Relaxed surfaces of LiReO3 (Im-3)

Miller indices refer to the conventional cell with roughly a = 7.4 Å. A slab's termination, or an adsorbate's site, needn't be the most stable one. Unless it was free, the lattice is the bulk crystal's, which may come from another functional.

A (100) slab with Cl added as an adsorbate (1 Cl, 12 Li, 36 O and 12 Re atoms), relaxed in RPBE with the first 28 atoms held:
61
Lattice="7.5631 0 0 0 7.5636 0 0 0 24.3391" pbc="T T F"
Li 3.782 0 5.875
O 2.346 1.402 6.197
O 5.217 1.402 6.197
O 2.346 6.162 6.197
O 5.217 6.162 6.197
Li 0 0 6.366
Li 0 3.782 6.607
Li 3.782 3.782 6.91
O 1.652 3.782 7.455
O 5.911 3.782 7.455
O 0 1.574 7.556
O 0 5.989 7.556
Re 1.907 1.848 7.882
Re 5.656 1.848 7.882
Re 1.907 5.716 7.882
Re 5.656 5.716 7.882
O 3.782 2.314 8.328
O 3.782 5.25 8.328
O 2.16 0 8.509
O 5.403 0 8.509
Li 0 0 9.792
Li 3.782 0 9.792
O 1.525 2.199 9.792
O 6.038 2.199 9.792
Li 0 3.782 9.792
Li 3.782 3.782 9.792
O 1.525 5.365 9.792
O 6.038 5.365 9.792
O 2.18 0.015 11.377
O 5.393 0.014 11.384
O 3.774 2.236 11.437
O 3.784 5.372 11.404
Re 1.881 1.91 11.709
Re 5.706 1.911 11.688
Re 1.889 5.635 11.679
Re 5.694 5.656 11.692
O 0.003 1.546 12.004
O 1.644 3.78 12.01
O 5.939 3.783 11.987
O 0.012 6.019 11.99
Li 3.754 0.008 13.344
Li 0.69 0.066 13.448
O 2.222 1.518 13.64
O 5.161 1.591 13.604
O 5.267 6.029 13.571
O 2.245 6.139 13.591
Li 3.634 2.912 13.708
Li 0.07 3.677 14.64
O 5.725 3.722 15.342
O 0.031 5.579 15.29
O 0.01 1.83 15.409
O 1.931 3.731 15.386
Re 5.669 5.643 15.39
Re 1.976 5.655 15.442
Re 5.661 1.774 15.473
Re 1.933 1.796 15.757
O 3.83 5.577 15.788
O 5.744 7.48 15.771
O 3.833 1.836 15.883
O 1.895 7.468 15.877
Cl 1.577 2.171 18.032

A (100) slab (12 Li, 36 O and 12 Re atoms), relaxed in RPBE with the first 28 atoms held:
60
Lattice="7.5631 0 0 0 7.5636 0 0 0 24.3391" pbc="T T F"
Li 3.782 0 5.875
O 2.346 1.402 6.197
O 5.217 1.402 6.197
O 2.346 6.162 6.197
O 5.217 6.162 6.197
Li 0 0 6.366
Li 0 3.782 6.607
Li 3.782 3.782 6.91
O 1.652 3.782 7.455
O 5.911 3.782 7.455
O 0 1.574 7.556
O 0 5.989 7.556
Re 1.907 1.848 7.882
Re 5.656 1.848 7.882
Re 1.907 5.716 7.882
Re 5.656 5.716 7.882
O 3.782 2.314 8.328
O 3.782 5.25 8.328
O 2.16 0 8.509
O 5.403 0 8.509
Li 0 0 9.792
Li 3.782 0 9.792
O 1.525 2.199 9.792
O 6.038 2.199 9.792
Li 0 3.782 9.792
Li 3.782 3.782 9.792
O 1.525 5.365 9.792
O 6.038 5.365 9.792
O 2.173 0.016 11.374
O 5.382 0.016 11.389
O 3.781 2.263 11.428
O 3.782 5.368 11.418
Re 1.868 1.92 11.683
Re 5.706 1.909 11.694
Re 1.893 5.647 11.685
Re 5.688 5.657 11.696
O 0.005 1.538 12.023
O 1.633 3.788 12.029
O 5.946 3.786 12.01
O 0.006 6.035 11.997
Li 0.567 7.517 13.345
Li 3.803 7.542 13.341
Li 3.75 2.982 13.464
O 2.316 1.506 13.612
O 5.173 1.595 13.606
O 5.26 6.043 13.581
O 2.227 6.156 13.59
Li 0.017 3.74 14.543
O 0.013 5.613 15.32
O 0.013 1.872 15.382
O 1.89 3.751 15.381
O 5.715 3.753 15.377
Re 5.647 5.676 15.421
Re 1.938 1.817 15.53
Re 5.658 1.816 15.495
Re 1.948 5.671 15.457
O 3.796 5.604 15.814
O 5.723 7.525 15.804
O 3.797 1.894 15.906
O 1.863 7.523 15.881

A (100) slab with H added as an adsorbate (1 H, 12 Li, 36 O and 12 Re atoms), relaxed in RPBE with the first 28 atoms held:
61
Lattice="7.5631 0 0 0 7.5636 0 0 0 24.3391" pbc="T T F"
Li 3.782 0 5.875
O 2.346 1.402 6.197
O 5.217 1.402 6.197
O 2.346 6.162 6.197
O 5.217 6.162 6.197
Li 0 0 6.366
Li 0 3.782 6.607
Li 3.782 3.782 6.91
O 1.652 3.782 7.455
O 5.911 3.782 7.455
O 0 1.574 7.556
O 0 5.989 7.556
Re 1.907 1.848 7.882
Re 5.656 1.848 7.882
Re 1.907 5.716 7.882
Re 5.656 5.716 7.882
O 3.782 2.314 8.328
O 3.782 5.25 8.328
O 2.16 0 8.509
O 5.403 0 8.509
Li 0 0 9.792
Li 3.782 0 9.792
O 1.525 2.199 9.792
O 6.038 2.199 9.792
Li 0 3.782 9.792
Li 3.782 3.782 9.792
O 1.525 5.365 9.792
O 6.038 5.365 9.792
O 2.17 0.016 11.356
O 5.394 0.016 11.396
O 3.772 2.243 11.419
O 3.781 5.378 11.413
Re 1.883 1.911 11.715
Re 5.706 1.912 11.698
Re 1.887 5.633 11.685
Re 5.694 5.653 11.693
O 0.007 1.563 12
O 1.651 3.777 12.008
O 5.935 3.784 11.981
O 0.012 6.012 11.987
Li 3.756 7.56 13.343
Li 0.761 0.058 13.45
O 2.236 1.51 13.587
O 5.175 1.595 13.626
O 5.271 6.016 13.575
O 2.231 6.134 13.613
Li 3.64 2.852 13.731
Li 0.1 3.644 14.787
O 0.046 5.567 15.32
O 5.743 3.703 15.368
Re 5.684 5.625 15.387
Re 5.68 1.756 15.513
Re 1.991 5.636 15.485
O 0.029 1.823 15.604
O 1.928 3.717 15.573
O 3.846 5.56 15.79
O 5.752 7.462 15.775
Re 1.956 1.774 15.922
O 3.846 1.821 15.95
O 1.916 7.45 15.957
H 1.763 2 17.551

A (100) slab (12 Li, 36 O and 12 Re atoms), relaxed in RPBE with the first 28 atoms held:
60
Lattice="7.5631 0 0 0 7.5636 0 0 0 24.3391" pbc="T T F"
Li 3.782 0 5.875
O 2.346 1.402 6.197
O 5.217 1.402 6.197
O 2.346 6.162 6.197
O 5.217 6.162 6.197
Li 0 0 6.366
Li 0 3.782 6.607
Li 3.782 3.782 6.91
O 1.652 3.782 7.455
O 5.911 3.782 7.455
O 0 1.574 7.556
O 0 5.989 7.556
Re 1.907 1.848 7.882
Re 5.656 1.848 7.882
Re 1.907 5.716 7.882
Re 5.656 5.716 7.882
O 3.782 2.314 8.328
O 3.782 5.25 8.328
O 2.16 0 8.509
O 5.403 0 8.509
Li 0 0 9.792
Li 3.782 0 9.792
O 1.525 2.199 9.792
O 6.038 2.199 9.792
Li 0 3.782 9.792
Li 3.782 3.782 9.792
O 1.525 5.365 9.792
O 6.038 5.365 9.792
O 2.04 0.005 11.242
O 3.788 2.203 11.257
O 5.456 0.028 11.436
O 3.769 5.458 11.422
Re 1.91 1.897 11.697
Re 5.71 1.923 11.72
Re 1.87 5.651 11.708
Re 5.695 5.655 11.7
O 1.742 3.763 12.05
O 5.872 3.786 11.979
O 0.004 5.895 11.97
O 0.032 1.65 12.05
O 2.463 1.393 13.392
Li 3.882 7.529 13.399
O 5.302 6.007 13.594
O 2.188 6.152 13.641
O 5.205 1.658 13.66
Li 1.001 0.222 13.854
Li 3.589 2.787 14.009
Li 0.117 3.666 14.946
O 5.743 3.732 15.444
O 0.057 5.602 15.399
Re 5.689 5.656 15.417
Re 5.685 1.791 15.583
Re 1.992 5.667 15.556
O 0.042 1.872 15.812
O 1.917 3.739 15.791
O 3.84 5.607 15.8
O 5.746 7.501 15.789
O 3.808 1.869 16.017
O 1.904 7.536 16.005
Re 1.938 1.836 16.148
